Relaxed surfaces of LiBa2BiTe (P63/mmc)

Miller indices refer to the conventional cell with roughly a = 5.0 Å, c = 16.9 Å. A slab's termination, or an adsorbate's site, needn't be the most stable one. Unless it was free, the lattice is the bulk crystal's, which may come from another functional.

A (10-10) slab (12 Ba, 6 Bi, 6 Li and 6 Te atoms), relaxed in r2SCAN+rVV10:
30
Lattice="4.9771 0 0 0 17.2905 0 0 0 33.0411" pbc="T T F"
Li 0 12.968 8.096
Bi 2.489 12.968 9.403
Ba 0 10.673 10.88
Ba 0 15.263 10.88
Te 2.489 8.664 12.235
Li 2.489 12.968 12.249
Te 2.489 17.271 12.235
Ba 0 1.941 13.673
Ba 0 6.704 13.673
Bi 0 12.968 13.692
Bi 2.489 4.323 14.991
Ba 2.489 10.662 15.104
Ba 2.489 15.274 15.104
Te 0 0 16.521
Li 0 4.323 16.455
Te 0 8.645 16.521
Li 0 12.968 16.586
Ba 2.489 2.016 17.937
Ba 2.489 6.629 17.937
Bi 2.489 12.968 18.05
Bi 0 4.323 19.349
Ba 0 10.586 19.368
Ba 0 15.35 19.368
Te 2.489 0.019 20.806
Li 2.489 4.323 20.792
Te 2.489 8.626 20.806
Ba 0 2.028 22.161
Ba 0 6.618 22.161
Bi 2.489 4.323 23.638
Li 0 4.323 24.945

A (11-28) slab (28 Ba, 14 Bi, 14 Li and 14 Te atoms), relaxed in r2SCAN+rVV10:
70
Lattice="8.6205 0 0 0 26.3686 0 0 0 25.8328" pbc="T T F"
Te 8.495 1.963 8.037
Te 0.125 15.148 8.037
Ba 1.245 5.096 8.054
Li 0.021 8.307 8.148
Bi 2.697 8.593 8.103
Ba 7.376 18.281 8.054
Li 8.599 21.491 8.148
Bi 5.923 21.777 8.103
Ba 1.608 11.996 8.244
Ba 7.013 25.18 8.244
Li 4.253 6.645 9.462
Li 4.368 19.829 9.462
Ba 5.764 3.188 9.622
Ba 2.856 16.372 9.622
Te 4.297 0.045 9.72
Bi 7.108 6.627 9.695
Te 4.324 13.23 9.72
Bi 1.513 19.811 9.695
Ba 5.534 9.978 9.783
Ba 3.087 23.163 9.783
Ba 1.407 1.348 11.053
Ba 7.214 14.532 11.053
Bi 2.848 4.729 11.213
Te 8.564 11.329 11.169
Bi 5.773 17.913 11.213
Te 0.057 24.513 11.169
Li 8.601 4.748 11.355
Ba 1.398 8.153 11.448
Li 0.019 17.932 11.355
Ba 7.223 21.337 11.448
Ba 2.89 12.645 12.82
Ba 5.73 25.829 12.82
Li 4.235 2.867 12.916
Bi 7.139 2.867 12.916
Te 4.31 9.459 12.916
Bi 1.481 16.051 12.916
Li 4.386 16.051 12.916
Te 4.31 22.643 12.916
Ba 5.73 6.273 13.013
Ba 2.89 19.458 13.013
Ba 7.223 10.765 14.384
Ba 1.398 23.949 14.384
Li 8.601 0.986 14.477
Li 0.019 14.17 14.477
Bi 2.848 1.005 14.62
Bi 5.773 14.189 14.62
Te 0.057 7.589 14.664
Te 8.564 20.774 14.664
Ba 1.407 4.386 14.78
Ba 7.214 17.57 14.78
Te 4.297 5.688 16.112
Ba 3.087 8.94 16.05
Bi 1.513 12.291 16.138
Te 4.324 18.873 16.112
Ba 5.534 22.124 16.05
Bi 7.108 25.476 16.138
Ba 5.764 2.546 16.211
Ba 2.856 15.73 16.211
Li 4.368 12.273 16.371
Li 4.253 25.457 16.371
Ba 7.013 6.922 17.589
Ba 1.608 20.107 17.589
Bi 5.923 10.325 17.73
Li 8.599 10.611 17.685
Bi 2.697 23.51 17.73
Li 0.021 23.795 17.685
Ba 1.245 0.637 17.779
Te 8.495 3.77 17.796
Ba 7.376 13.822 17.779
Te 0.125 16.955 17.796

A (11-20) slab (20 Ba, 10 Bi, 10 Li and 10 Te atoms), relaxed in r2SCAN+rVV10:
50
Lattice="8.6205 0 0 0 17.2905 0 0 0 25.7541" pbc="T T F"
Li 7.029 6.139 6.875
Li 1.579 14.784 6.875
Te 8.429 8.291 7.709
Te 0.179 16.936 7.709
Bi 5.415 4.212 7.878
Bi 3.194 12.857 7.878
Ba 2.798 1.912 8.061
Ba 2.713 6.431 8.092
Ba 5.81 10.557 8.061
Ba 5.895 15.076 8.092
Ba 7.236 1.927 10.073
Ba 1.372 10.572 10.073
Te 4.251 8.509 10.302
Te 4.358 17.154 10.302
Bi 1.432 4.154 10.409
Li 4.294 4.187 10.443
Ba 7.168 6.426 10.424
Li 4.314 12.833 10.443
Bi 7.177 12.799 10.409
Ba 1.44 15.071 10.424
Ba 2.927 1.832 12.848
Li 8.58 3.908 12.848
Bi 5.761 4.125 12.848
Ba 2.798 6.513 12.848
Te 0.011 8.625 12.848
Ba 5.681 10.478 12.848
Li 0.028 12.554 12.848
Bi 2.848 12.77 12.848
Ba 5.81 15.158 12.848
Te 8.598 17.27 12.848
Bi 1.432 4.154 15.286
Li 4.294 4.187 15.252
Ba 7.168 6.426 15.271
Li 4.314 12.833 15.252
Bi 7.177 12.799 15.286
Ba 1.44 15.071 15.271
Te 4.251 8.509 15.393
Te 4.358 17.154 15.393
Ba 7.236 1.927 15.622
Ba 1.372 10.572 15.622
Ba 2.798 1.912 17.634
Ba 2.713 6.431 17.604
Ba 5.81 10.557 17.634
Ba 5.895 15.076 17.604
Bi 5.415 4.212 17.817
Bi 3.194 12.857 17.817
Te 8.429 8.291 17.986
Te 0.179 16.936 17.986
Li 7.029 6.139 18.82
Li 1.579 14.784 18.82

A (10-11) slab (12 Ba, 6 Bi, 6 Li and 6 Te atoms), relaxed in r2SCAN+rVV10 with the first 15 atoms held:
30
Lattice="4.9771 0 0 2.4885 17.8197 0 0 0 31.2705" pbc="T T F"
Bi 2.489 2.457 12.779
Te 2.489 15.735 13.128
Bi 4.977 11.193 13.476
Li 4.977 2.109 14.173
Ba 2.489 8.593 14.309
Ba 4.977 17.329 15.006
Te 4.977 6.303 15.219
Ba 2.489 13.098 15.432
Ba 2.489 4.014 16.129
Li 4.977 10.498 16.265
Bi 4.977 1.414 16.962
Te 4.977 14.692 17.31
Bi 2.489 10.15 17.659
Li 2.489 1.067 18.356
Ba 4.977 7.55 18.491
Li 4.977 12.517 8.081
Bi 2.489 12.213 9.355
Ba 4.977 9.595 10.231
Te 2.489 7.325 11.092
Ba 4.977 14.175 11.301
Ba 4.977 4.957 11.924
Li 2.489 11.574 12.095
Ba 2.489 16.305 19.103
Te 2.489 5.303 19.484
Ba 4.977 12.05 19.466
Ba 4.977 3.067 20.118
Bi 2.489 0.395 21.236
Te 2.489 13.603 21.49
Li 4.977 0.382 22.483
Ba 4.977 15.231 22.978
